Relaxed structures: Fd-3m ZnRh2O4(110) on Fm-3m AgBr(110)

1 cell of ZnRh2O4(110) on 2 of AgBr(110), with [1-10] along [001]; the film is strained by −4.6% and −4.6% in the plane and +5.0% along its normal. The learned potential PET-MAD placed the film on the substrate, for up to three pairs of terminations. DFT then relaxed up to 6 Å on each side of the interface, with the rest of the substrate held and the rest of the film rigid, and the same atoms of each slab alone.

The interface (22 Ag, 22 Br, 64 O, 32 Rh and 16 Zn atoms), relaxed in r2SCAN+rVV10:
156
Lattice="0 5.7397 0 -8.1172 0 0 0 0 60.48" pbc="T T F"
Br -8.108 2.888 6.822
Br -4.049 2.888 6.822
Ag -4.063 0.017 7.22
Ag -0.005 0.017 7.22
Ag -6.077 2.885 8.763
Ag -2.018 2.885 8.763
Br -6.092 0.016 9.067
Br -2.033 0.016 9.067
Br -8.113 2.881 10.973
Br -4.054 2.881 10.973
Ag -4.063 0.01 11.09
Ag -0.004 0.01 11.09
Br -6.088 0 13.053
Br -2.029 0 13.053
Ag -6.088 2.87 13.053
Ag -2.029 2.87 13.053
Ag -4.059 0 15.082
Ag 0 0 15.082
Br -4.059 2.87 15.082
Br 0 2.87 15.082
Br -6.088 0 17.112
Br -2.029 0 17.112
Ag -6.088 2.87 17.112
Ag -2.029 2.87 17.112
Ag -4.059 0 19.141
Ag 0 0 19.141
Br -4.059 2.87 19.141
Br 0 2.87 19.141
Br -6.088 0 21.17
Br -2.029 0 21.17
Ag -6.088 2.87 21.17
Ag -2.029 2.87 21.17
Br -8.106 2.936 23.098
Ag -0.1 0.056 23.336
Br -4.102 2.804 23.275
Ag -3.841 5.708 23.299
Ag -2.182 3.771 24.833
Br -5.954 5.733 25.04
Ag -6.243 2.923 25.269
Br -1.736 0.557 25.561
Br -0.37 3.268 26.926
Ag -5.219 1.335 27.314
Br -3.637 4.036 27.585
Rh -1.079 1.246 28.188
Ag -6.389 4.253 28.172
O -7.266 0.843 28.292
O -3.236 1.216 28.386
O -1.334 5.622 29.702
O -1.247 2.425 29.789
Rh -3.337 2.65 29.761
Rh -3.362 5.474 29.754
O -5.32 2.767 29.896
Zn -0.253 4.079 29.928
Zn -6.416 1.207 29.968
O -5.327 5.367 29.955
O -3.306 1.185 31.169
O -3.361 4.064 31.233
Rh -1.308 1.147 31.367
Rh -5.355 4.042 31.418
O -7.443 1.159 31.601
O -7.38 4.03 31.573
Zn -4.263 1.161 32.959
O -1.322 2.429 32.96
Rh -7.408 2.59 33
O -5.387 2.728 33.006
Zn -2.439 4.023 32.979
O -5.386 5.332 33.015
Rh -7.407 5.465 33.004
O -1.322 5.609 32.97
O -7.423 1.159 34.423
O -7.388 4.026 34.422
Rh -1.317 1.155 34.569
Rh -5.378 4.027 34.569
O -3.329 1.155 34.717
O -3.366 4.028 34.714
Zn -6.472 1.153 36.148
O -1.333 2.446 36.147
Rh -3.347 2.592 36.147
O -5.361 2.734 36.148
Zn -0.223 4.029 36.147
O -5.356 5.312 36.148
Rh -3.347 5.461 36.148
O -1.339 5.611 36.15
O -3.329 1.156 37.58
O -3.364 4.029 37.581
Rh -1.319 1.157 37.727
Rh -5.376 4.024 37.727
O -7.425 1.158 37.872
O -7.387 4.024 37.875
Zn -4.281 1.16 39.305
O -1.297 2.442 39.306
Rh -7.405 2.591 39.306
O -5.397 2.741 39.308
Zn -2.413 4.023 39.306
O -5.391 5.315 39.305
Rh -7.405 5.462 39.305
O -1.303 5.604 39.305
O -7.423 1.159 40.739
O -7.388 4.026 40.738
Rh -1.317 1.155 40.885
Rh -5.378 4.027 40.885
O -3.329 1.155 41.032
O -3.366 4.028 41.03
Zn -6.472 1.153 42.464
O -1.333 2.446 42.463
Rh -3.347 2.592 42.463
O -5.361 2.734 42.463
Zn -0.223 4.029 42.463
O -5.356 5.312 42.464
Rh -3.347 5.461 42.464
O -1.339 5.611 42.465
O -3.329 1.156 43.896
O -3.364 4.029 43.897
Rh -1.319 1.157 44.043
Rh -5.376 4.024 44.043
O -7.425 1.158 44.187
O -7.387 4.024 44.19
Zn -4.281 1.16 45.621
O -1.297 2.442 45.622
Rh -7.405 2.591 45.622
O -5.397 2.741 45.623
Zn -2.413 4.023 45.622
O -5.391 5.315 45.621
Rh -7.405 5.462 45.621
O -1.303 5.604 45.621
O -7.423 1.159 47.055
O -7.388 4.026 47.054
Rh -1.317 1.155 47.201
Rh -5.378 4.027 47.201
O -3.329 1.155 47.348
O -3.366 4.028 47.345
O -1.335 2.454 48.749
Zn -6.495 1.157 48.78
Rh -3.342 2.603 48.771
O -5.365 2.747 48.8
Zn -0.223 4.024 48.807
O -5.364 5.309 48.799
Rh -3.339 5.45 48.773
O -1.334 5.597 48.754
O -3.307 1.158 50.164
O -3.368 4.027 50.206
Rh -1.311 1.159 50.356
Rh -5.381 4.029 50.376
O -7.43 1.162 50.493
O -7.365 4.029 50.504
Zn -4.365 1.157 51.697
O -1.251 2.457 51.834
O -1.259 5.606 51.839
Rh -7.437 2.542 51.985
O -5.391 2.722 51.99
O -5.397 5.337 51.99
Rh -7.444 5.523 51.988
Zn -2.291 4.028 52.063
O -7.277 4.034 53.307
Rh -5.169 4.029 53.451
O -3.336 4.019 53.628

The strained slab of Fd-3m ZnRh2O4(110) alone (64 O, 32 Rh and 16 Zn atoms), relaxed in r2SCAN+rVV10:
112
Lattice="0 5.7397 0 -8.1172 0 0 0 0 40.32" pbc="T T F"
O -7.397 1.17 7.413
Rh -1.111 1.169 7.592
O -3.216 1.169 7.727
Zn -6.4 1.169 9.011
O -1.347 2.471 9.061
Rh -3.413 2.618 9.076
Rh -3.413 5.459 9.075
O -1.346 5.605 9.059
O -5.336 2.736 9.222
O -5.336 5.341 9.222
Zn -0.335 4.038 9.319
O -3.286 1.168 10.531
O -3.412 4.038 10.556
Rh -1.308 1.167 10.666
Rh -5.398 4.038 10.667
O -7.424 1.168 10.827
O -7.397 4.038 10.86
Zn -4.282 1.169 12.249
O -1.313 2.452 12.246
O -1.313 5.62 12.245
Rh -7.405 2.593 12.269
O -5.391 2.743 12.28
Zn -2.452 4.037 12.261
O -5.39 5.333 12.282
Rh -7.405 5.483 12.27
O -7.425 1.169 13.698
O -7.389 4.037 13.697
Rh -1.319 1.165 13.844
Rh -5.379 4.038 13.845
O -3.33 1.165 13.992
O -3.368 4.039 13.989
Zn -6.474 1.163 15.423
O -1.334 2.456 15.422
Rh -3.349 2.603 15.422
O -5.363 2.745 15.423
Zn -0.224 4.04 15.422
O -5.357 5.323 15.423
Rh -3.348 5.471 15.423
O -1.341 5.622 15.425
O -3.33 1.167 16.855
O -3.366 4.039 16.857
Rh -1.321 1.168 17.003
Rh -5.378 4.035 17.002
O -7.427 1.169 17.147
O -7.389 4.035 17.15
Zn -4.283 1.171 18.58
O -1.298 2.453 18.581
Rh -7.407 2.602 18.581
O -5.399 2.752 18.583
Zn -2.415 4.033 18.581
O -5.393 5.326 18.58
Rh -7.407 5.473 18.58
O -1.304 5.615 18.581
O -7.425 1.169 20.014
O -7.389 4.037 20.013
Rh -1.319 1.165 20.16
Rh -5.379 4.038 20.16
O -3.33 1.165 20.308
O -3.368 4.039 20.305
Zn -6.474 1.163 21.739
O -1.334 2.456 21.738
Rh -3.349 2.603 21.738
O -5.363 2.745 21.738
Zn -0.224 4.04 21.738
O -5.357 5.323 21.739
Rh -3.348 5.471 21.739
O -1.341 5.622 21.741
O -3.33 1.167 23.171
O -3.366 4.039 23.172
Rh -1.321 1.168 23.318
Rh -5.378 4.035 23.318
O -7.427 1.169 23.463
O -7.389 4.035 23.465
Zn -4.283 1.171 24.896
O -1.298 2.453 24.897
Rh -7.407 2.602 24.897
O -5.399 2.752 24.898
Zn -2.415 4.033 24.897
O -5.393 5.326 24.896
Rh -7.407 5.473 24.896
O -1.304 5.615 24.896
O -7.425 1.169 26.33
O -7.389 4.037 26.329
Rh -1.319 1.165 26.476
Rh -5.379 4.038 26.476
O -3.33 1.165 26.623
O -3.368 4.039 26.62
O -1.337 2.465 28.024
Rh -3.343 2.614 28.046
Rh -3.341 5.461 28.048
O -1.335 5.608 28.029
Zn -6.497 1.168 28.055
O -5.366 2.758 28.076
Zn -0.224 4.035 28.082
O -5.366 5.32 28.074
O -3.309 1.169 29.439
O -3.369 4.037 29.482
Rh -1.312 1.17 29.631
Rh -5.382 4.04 29.651
O -7.431 1.173 29.768
O -7.367 4.04 29.779
Zn -4.367 1.168 30.972
O -1.252 2.468 31.109
O -1.26 5.617 31.114
Rh -7.439 2.553 31.26
O -5.392 2.733 31.265
Zn -2.292 4.039 31.338
O -5.399 5.348 31.265
Rh -7.446 5.534 31.263
O -7.278 4.045 32.583
Rh -5.17 4.04 32.726
O -3.337 4.03 32.904

The interface (22 Ag, 22 Br, 64 O, 32 Rh and 16 Zn atoms), relaxed in r2SCAN+rVV10:
156
Lattice="0 5.7397 0 -8.1172 0 0 0 0 60.48" pbc="T T F"
Br -8.108 2.888 6.638
Br -4.049 2.888 6.638
Ag -4.063 0.017 7.036
Ag -0.005 0.017 7.036
Ag -6.077 2.885 8.58
Ag -2.018 2.885 8.58
Br -6.092 0.016 8.884
Br -2.033 0.016 8.884
Br -8.113 2.881 10.789
Br -4.054 2.881 10.789
Ag -4.063 0.01 10.907
Ag -0.004 0.01 10.907
Br -6.088 0 12.87
Br -2.029 0 12.87
Ag -6.088 2.87 12.87
Ag -2.029 2.87 12.87
Ag -4.059 0 14.899
Ag 0 0 14.899
Br -4.059 2.87 14.899
Br 0 2.87 14.899
Br -6.088 0 16.928
Br -2.029 0 16.928
Ag -6.088 2.87 16.928
Ag -2.029 2.87 16.928
Ag -4.059 0 18.958
Ag 0 0 18.958
Br -4.059 2.87 18.958
Br 0 2.87 18.958
Br -6.088 0 20.987
Br -2.029 0 20.987
Ag -6.088 2.87 20.987
Ag -2.029 2.87 20.987
Br -4.068 2.871 22.806
Ag -0.085 0.008 23.047
Ag -4.209 5.738 23.004
Br -8.069 2.88 23.172
Ag -1.979 2.91 24.902
Br -2.587 0.034 25.166
Br -7.099 0.033 25.58
Br -4.555 3.009 26.122
Ag -7.342 2.872 26.222
Ag -4.41 5.513 27.066
Br -1.479 2.152 27.844
Ag -0.096 5.067 28.006
Rh -3.966 2.072 28.257
O -5.91 2.191 28.623
O -5.86 5.122 28.626
O -3.833 3.48 29.931
Rh -5.927 0.784 29.996
O -3.866 0.963 30.014
Rh -5.876 3.671 29.962
O -7.909 0.616 30.081
O -7.872 3.845 30.063
Zn -0.684 2.243 30.296
Zn -2.961 5.087 30.301
O -5.902 2.238 31.462
O -5.886 5.088 31.474
Rh -3.885 2.25 31.593
Rh -7.902 5.097 31.613
O -1.879 2.247 31.796
O -1.801 5.113 31.797
O -7.942 0.661 33.221
Rh -1.842 0.813 33.22
O -3.87 0.969 33.191
Zn -6.811 2.239 33.196
O -3.865 3.531 33.198
Rh -1.839 3.677 33.224
O -7.938 3.814 33.233
Zn -4.996 5.115 33.206
O -1.857 2.247 34.647
O -1.822 5.114 34.645
Rh -3.869 2.243 34.792
Rh -7.929 5.115 34.793
O -5.88 2.243 34.94
O -5.918 5.116 34.937
O -7.907 0.66 36.371
Rh -5.898 0.809 36.372
O -3.89 0.959 36.373
Zn -0.906 2.241 36.372
O -3.884 3.534 36.371
Rh -5.899 3.68 36.37
O -7.913 3.822 36.371
Zn -2.774 5.118 36.37
O -5.88 2.245 37.803
O -5.916 5.117 37.805
Rh -3.871 2.245 37.951
Rh -7.928 5.112 37.95
O -1.86 2.247 38.095
O -1.822 5.113 38.098
O -7.943 0.664 39.529
Rh -1.84 0.81 39.528
O -3.854 0.953 39.529
Zn -6.833 2.248 39.528
O -3.849 3.53 39.529
Rh -1.84 3.679 39.529
O -7.949 3.829 39.531
Zn -4.965 5.111 39.53
O -1.857 2.247 40.962
O -1.822 5.114 40.961
Rh -3.869 2.243 41.108
Rh -7.929 5.115 41.109
O -5.88 2.243 41.256
O -5.918 5.116 41.253
O -7.907 0.66 42.687
Rh -5.898 0.809 42.687
O -3.89 0.959 42.689
Zn -0.906 2.241 42.688
O -3.884 3.534 42.687
Rh -5.899 3.68 42.686
O -7.913 3.822 42.687
Zn -2.774 5.118 42.686
O -5.88 2.245 44.119
O -5.916 5.117 44.12
Rh -3.871 2.245 44.266
Rh -7.928 5.112 44.266
O -1.86 2.247 44.411
O -1.822 5.113 44.414
O -7.943 0.664 45.844
Rh -1.84 0.81 45.844
O -3.854 0.953 45.845
Zn -6.833 2.248 45.844
O -3.849 3.53 45.845
Rh -1.84 3.679 45.845
O -7.949 3.829 45.847
Zn -4.965 5.111 45.845
O -1.857 2.247 47.278
O -1.822 5.114 47.277
Rh -3.869 2.243 47.424
Rh -7.929 5.115 47.424
O -5.88 2.243 47.572
O -5.918 5.116 47.569
O -7.927 0.66 49.022
Rh -5.896 0.808 48.979
O -3.879 0.945 48.995
Zn -0.968 2.245 49.044
O -3.881 3.543 48.991
Rh -5.898 3.682 48.977
O -7.927 3.83 49.021
Zn -2.725 5.112 49.028
O -5.847 2.246 50.386
O -5.931 5.115 50.386
Rh -3.839 2.246 50.612
Rh -7.94 5.114 50.61
O -1.844 2.244 50.796
O -1.83 5.115 50.762
Zn -4.539 5.118 51.683
Zn -7 2.246 51.856
O -7.884 0.644 52.221
O -3.824 0.988 52.163
O -3.824 3.508 52.161
O -7.883 3.85 52.226
Rh -1.843 0.821 52.314
Rh -1.841 3.668 52.315
O -1.665 2.245 53.552
O -1.665 5.117 53.676
Rh -7.836 5.116 53.81

The strained slab of Fd-3m ZnRh2O4(110) alone (64 O, 32 Rh and 16 Zn atoms), relaxed in r2SCAN+rVV10:
112
Lattice="0 5.7397 0 -8.1172 0 0 0 0 38.4" pbc="T T F"
O -6.168 2.247 6.625
Rh -3.07 2.248 6.73
O -5.727 5.116 6.753
Rh -5.98 0.826 7.909
Rh -5.98 3.667 7.91
O -3.898 0.996 7.995
Zn -0.925 2.247 8.042
O -3.898 3.498 7.997
O -7.883 0.719 8.198
O -7.883 3.775 8.199
Zn -3.034 5.117 8.4
O -5.894 2.246 9.455
O -5.883 5.116 9.471
Rh -3.902 2.246 9.636
Rh -7.905 5.117 9.612
O -1.884 2.246 9.823
O -1.808 5.117 9.813
O -7.936 0.668 11.226
Rh -1.837 0.817 11.232
O -3.866 0.958 11.21
Zn -6.813 2.247 11.175
O -3.866 3.532 11.211
Rh -1.838 3.676 11.231
O -7.937 3.826 11.225
Zn -5.021 5.115 11.206
O -1.857 2.248 12.655
O -1.822 5.116 12.653
Rh -3.869 2.244 12.801
Rh -7.929 5.117 12.801
O -5.88 2.244 12.948
O -5.918 5.118 12.945
O -7.907 0.662 14.38
Rh -5.898 0.81 14.38
O -3.89 0.961 14.381
Zn -0.906 2.242 14.38
O -3.884 3.535 14.379
Rh -5.898 3.682 14.379
O -7.913 3.824 14.379
Zn -2.774 5.119 14.379
O -5.88 2.246 15.812
O -5.916 5.118 15.813
Rh -3.871 2.247 15.959
Rh -7.928 5.114 15.959
O -1.859 2.248 16.103
O -1.822 5.114 16.106
O -7.943 0.665 17.537
Rh -1.84 0.812 17.537
O -3.854 0.954 17.537
Zn -6.833 2.249 17.537
O -3.848 3.531 17.538
Rh -1.84 3.68 17.538
O -7.949 3.83 17.539
Zn -4.965 5.112 17.538
O -1.857 2.248 18.971
O -1.822 5.116 18.969
Rh -3.869 2.244 19.117
Rh -7.929 5.117 19.117
O -5.88 2.244 19.264
O -5.918 5.118 19.261
O -7.907 0.662 20.695
Rh -5.898 0.81 20.696
O -3.89 0.961 20.697
Zn -0.906 2.242 20.696
O -3.884 3.535 20.695
Rh -5.898 3.682 20.694
O -7.913 3.824 20.695
Zn -2.774 5.119 20.695
O -5.88 2.246 22.127
O -5.916 5.118 22.129
Rh -3.871 2.247 22.275
Rh -7.928 5.114 22.275
O -1.859 2.248 22.419
O -1.822 5.114 22.422
O -7.943 0.665 23.853
Rh -1.84 0.812 23.852
O -3.854 0.954 23.853
Zn -6.833 2.249 23.852
O -3.848 3.531 23.853
Rh -1.84 3.68 23.854
O -7.949 3.83 23.855
Zn -4.965 5.112 23.854
O -1.857 2.248 25.287
O -1.822 5.116 25.285
Rh -3.869 2.244 25.433
Rh -7.929 5.117 25.433
O -5.88 2.244 25.58
O -5.918 5.118 25.577
O -7.927 0.662 27.03
Rh -5.896 0.809 26.987
O -3.878 0.946 27.003
O -3.881 3.544 26.999
Rh -5.898 3.683 26.986
O -7.927 3.831 27.03
Zn -2.725 5.114 27.036
Zn -0.967 2.246 27.052
O -5.847 2.248 28.394
O -5.931 5.116 28.395
Rh -3.839 2.247 28.62
Rh -7.94 5.116 28.619
O -1.844 2.245 28.804
O -1.829 5.116 28.771
Zn -4.538 5.119 29.692
Zn -7 2.248 29.864
O -7.884 0.645 30.229
O -3.824 0.989 30.171
O -3.823 3.509 30.169
O -7.883 3.852 30.234
Rh -1.842 0.823 30.322
Rh -1.841 3.669 30.324
O -1.665 2.246 31.56
O -1.665 5.118 31.685
Rh -7.835 5.118 31.818

The interface (22 Ag, 22 Br, 64 O, 32 Rh and 16 Zn atoms), relaxed in r2SCAN+rVV10:
156
Lattice="0 5.7397 0 -8.1172 0 0 0 0 60.48" pbc="T T F"
Br -8.108 2.888 6.645
Br -4.049 2.888 6.645
Ag -4.063 0.017 7.043
Ag -0.005 0.017 7.043
Ag -6.077 2.885 8.587
Ag -2.018 2.885 8.587
Br -6.092 0.016 8.89
Br -2.033 0.016 8.89
Br -8.113 2.881 10.796
Br -4.054 2.881 10.796
Ag -4.063 0.01 10.913
Ag -0.004 0.01 10.913
Br -6.088 0 12.876
Br -2.029 0 12.876
Ag -6.088 2.87 12.876
Ag -2.029 2.87 12.876
Ag -4.059 0 14.906
Ag 0 0 14.906
Br -4.059 2.87 14.906
Br 0 2.87 14.906
Br -6.088 0 16.935
Br -2.029 0 16.935
Ag -6.088 2.87 16.935
Ag -2.029 2.87 16.935
Ag -4.059 0 18.964
Ag 0 0 18.964
Br -4.059 2.87 18.964
Br 0 2.87 18.964
Br -6.088 0 20.994
Br -2.029 0 20.994
Ag -6.088 2.87 20.994
Ag -2.029 2.87 20.994
Br -0.07 2.836 22.998
Br -4.088 3.033 22.983
Ag -0.01 5.7 23.115
Ag -3.761 0.165 23.179
Br -5.935 0.264 24.948
Ag -6.22 3.067 24.878
Ag -2.445 2.433 25.024
Br -1.874 5.497 25.247
Br -0.517 2.683 26.95
Ag -7.099 4.734 27.039
Br -4.487 3.211 27.167
O -6.683 0.486 28.627
Rh -0.616 0.845 28.594
Zn -4.809 1.146 28.594
O -2.739 0.889 28.657
Ag -2.653 4.349 28.77
O -0.711 5.076 29.939
O -0.66 2.136 30.051
Rh -6.804 4.921 30.136
Rh -2.606 2.145 30.205
O -4.657 2.061 30.341
O -4.78 4.968 30.318
O -6.73 0.429 31.694
Rh -4.719 0.642 31.747
O -2.723 0.849 31.748
Zn -7.85 2.034 31.73
Rh -4.725 3.53 31.74
O -6.756 3.623 31.75
Zn -1.546 5.018 31.694
O -2.697 3.448 31.799
O -4.697 2.099 33.197
O -4.759 4.938 33.196
Rh -2.691 2.107 33.329
Rh -6.762 4.935 33.314
O -0.669 2.083 33.46
O -0.66 4.962 33.454
O -6.769 0.507 34.896
Rh -0.666 0.654 34.896
O -2.68 0.796 34.896
Zn -5.659 2.091 34.896
O -2.675 3.374 34.897
Rh -0.666 3.523 34.897
O -6.775 3.673 34.898
Zn -3.791 4.954 34.897
O -0.684 2.09 36.33
O -0.648 4.958 36.329
Rh -2.695 2.086 36.476
Rh -6.755 4.959 36.476
O -4.707 2.086 36.623
O -4.744 4.96 36.62
O -6.733 0.504 38.055
Rh -4.725 0.653 38.055
O -2.717 0.803 38.056
Zn -7.85 2.084 38.055
O -2.71 3.377 38.054
Rh -4.725 3.524 38.054
O -6.739 3.666 38.054
Zn -1.6 4.961 38.054
O -4.707 2.088 39.487
O -4.742 4.96 39.488
Rh -2.697 2.089 39.634
Rh -6.754 4.956 39.634
O -0.686 2.09 39.778
O -0.648 4.956 39.781
O -6.769 0.507 41.212
Rh -0.666 0.654 41.212
O -2.68 0.796 41.212
Zn -5.659 2.091 41.212
O -2.675 3.374 41.213
Rh -0.666 3.523 41.213
O -6.775 3.673 41.214
Zn -3.791 4.954 41.213
O -0.684 2.09 42.646
O -0.648 4.958 42.644
Rh -2.695 2.086 42.792
Rh -6.755 4.959 42.792
O -4.707 2.086 42.939
O -4.744 4.96 42.936
O -6.733 0.504 44.371
Rh -4.725 0.653 44.371
O -2.717 0.803 44.372
Zn -7.85 2.084 44.371
O -2.71 3.377 44.37
Rh -4.725 3.524 44.37
O -6.739 3.666 44.37
Zn -1.6 4.961 44.37
O -4.707 2.088 45.802
O -4.742 4.96 45.804
Rh -2.697 2.089 45.95
Rh -6.754 4.956 45.95
O -0.686 2.09 46.094
O -0.648 4.956 46.097
O -6.769 0.507 47.528
Rh -0.666 0.654 47.527
O -2.68 0.796 47.528
Zn -5.659 2.091 47.528
O -2.675 3.374 47.528
Rh -0.666 3.523 47.529
O -6.775 3.673 47.53
Zn -3.791 4.954 47.529
O -0.67 2.094 48.96
O -0.662 4.954 48.959
Rh -2.687 2.062 49.099
Rh -6.764 4.984 49.101
O -4.692 2.067 49.228
O -4.76 4.981 49.226
O -6.749 0.579 50.63
O -2.699 0.731 50.632
Rh -4.724 0.653 50.673
Zn -7.872 2.145 50.743
O -2.724 3.298 50.703
Rh -4.729 3.525 50.659
O -6.732 3.75 50.705
Zn -1.579 4.9 50.741
O -4.667 2.102 52.093
O -4.794 4.948 52.094
Rh -2.627 2.024 52.237
Rh -6.831 5.025 52.237
O -0.66 2.088 52.455
O -0.681 4.956 52.458
Zn -4.732 3.525 53.607
O -2.744 3.201 53.81
Rh -0.675 3.522 53.773
O -6.718 3.836 53.803

The strained slab of Fd-3m ZnRh2O4(110) alone (64 O, 32 Rh and 16 Zn atoms), relaxed in r2SCAN+rVV10:
112
Lattice="0 5.7397 0 -8.1172 0 0 0 0 38.4" pbc="T T F"
O -6.76 0.646 6.65
O -2.306 0.878 6.666
Rh -0.553 0.362 6.938
Zn -6.318 2.462 7.212
Rh -6.783 4.809 7.988
O -0.56 1.973 8.05
Rh -2.557 2.108 8.137
O -0.684 4.601 8.092
O -4.637 2.136 8.288
O -4.832 4.962 8.328
Rh -4.742 0.665 9.693
O -2.691 0.833 9.663
Rh -4.726 3.544 9.728
O -6.755 3.694 9.689
Zn -7.841 2.096 9.833
O -2.731 3.395 9.767
Zn -1.6 4.956 9.776
O -6.716 0.583 9.852
O -4.7 2.097 11.189
O -4.759 4.982 11.175
Rh -2.708 2.079 11.31
Rh -6.762 4.967 11.307
O -0.704 2.078 11.48
O -0.663 4.945 11.469
O -6.784 0.49 12.896
Rh -0.681 0.636 12.896
O -2.695 0.779 12.897
Zn -5.674 2.074 12.896
O -2.689 3.356 12.897
Rh -0.681 3.505 12.897
O -6.79 3.655 12.899
Zn -3.806 4.937 12.897
O -0.698 2.073 14.33
O -0.663 4.94 14.329
Rh -2.71 2.069 14.476
Rh -6.77 4.941 14.476
O -4.721 2.069 14.623
O -4.759 4.942 14.621
O -6.748 0.486 16.055
Rh -4.739 0.635 16.055
O -2.731 0.785 16.057
Zn -7.864 2.067 16.055
O -2.725 3.359 16.054
Rh -4.739 3.506 16.054
O -6.754 3.648 16.054
Zn -1.615 4.944 16.054
O -4.721 2.071 17.487
O -4.757 4.943 17.488
Rh -2.712 2.071 17.634
Rh -6.769 4.938 17.634
O -0.7 2.072 17.779
O -0.663 4.939 17.781
O -6.784 0.49 19.212
Rh -0.681 0.636 19.212
O -2.695 0.779 19.212
Zn -5.674 2.074 19.212
O -2.689 3.356 19.213
Rh -0.681 3.505 19.213
O -6.79 3.655 19.215
Zn -3.806 4.937 19.213
O -0.698 2.073 20.646
O -0.663 4.94 20.645
Rh -2.71 2.069 20.792
Rh -6.77 4.941 20.792
O -4.721 2.069 20.939
O -4.759 4.942 20.936
O -6.748 0.486 22.371
Rh -4.739 0.635 22.371
O -2.731 0.785 22.372
Zn -7.864 2.067 22.371
O -2.725 3.359 22.37
Rh -4.739 3.506 22.37
O -6.754 3.648 22.37
Zn -1.615 4.944 22.37
O -4.721 2.071 23.802
O -4.757 4.943 23.804
Rh -6.769 4.938 23.95
Rh -2.712 2.071 23.95
O -0.7 2.072 24.094
O -0.663 4.939 24.097
O -6.784 0.49 25.528
Rh -0.681 0.636 25.528
O -2.695 0.779 25.528
Zn -5.674 2.074 25.528
O -2.689 3.356 25.529
Rh -0.681 3.505 25.529
O -6.79 3.655 25.53
Zn -3.806 4.937 25.529
O -0.685 2.077 26.96
O -0.677 4.936 26.96
Rh -2.701 2.044 27.099
Rh -6.778 4.967 27.101
O -4.706 2.049 27.228
O -4.774 4.964 27.226
O -6.763 0.562 28.63
O -2.713 0.713 28.632
Rh -4.739 0.635 28.673
Zn -7.887 2.127 28.743
O -2.739 3.281 28.703
Rh -4.743 3.507 28.659
O -6.746 3.732 28.705
Zn -1.594 4.882 28.742
O -4.682 2.084 30.093
O -4.809 4.93 30.094
Rh -2.641 2.006 30.238
Rh -6.845 5.008 30.238
O -0.675 2.071 30.455
O -0.696 4.938 30.458
Zn -4.747 3.507 31.607
O -2.759 3.183 31.81
Rh -0.689 3.504 31.773
O -6.732 3.818 31.803
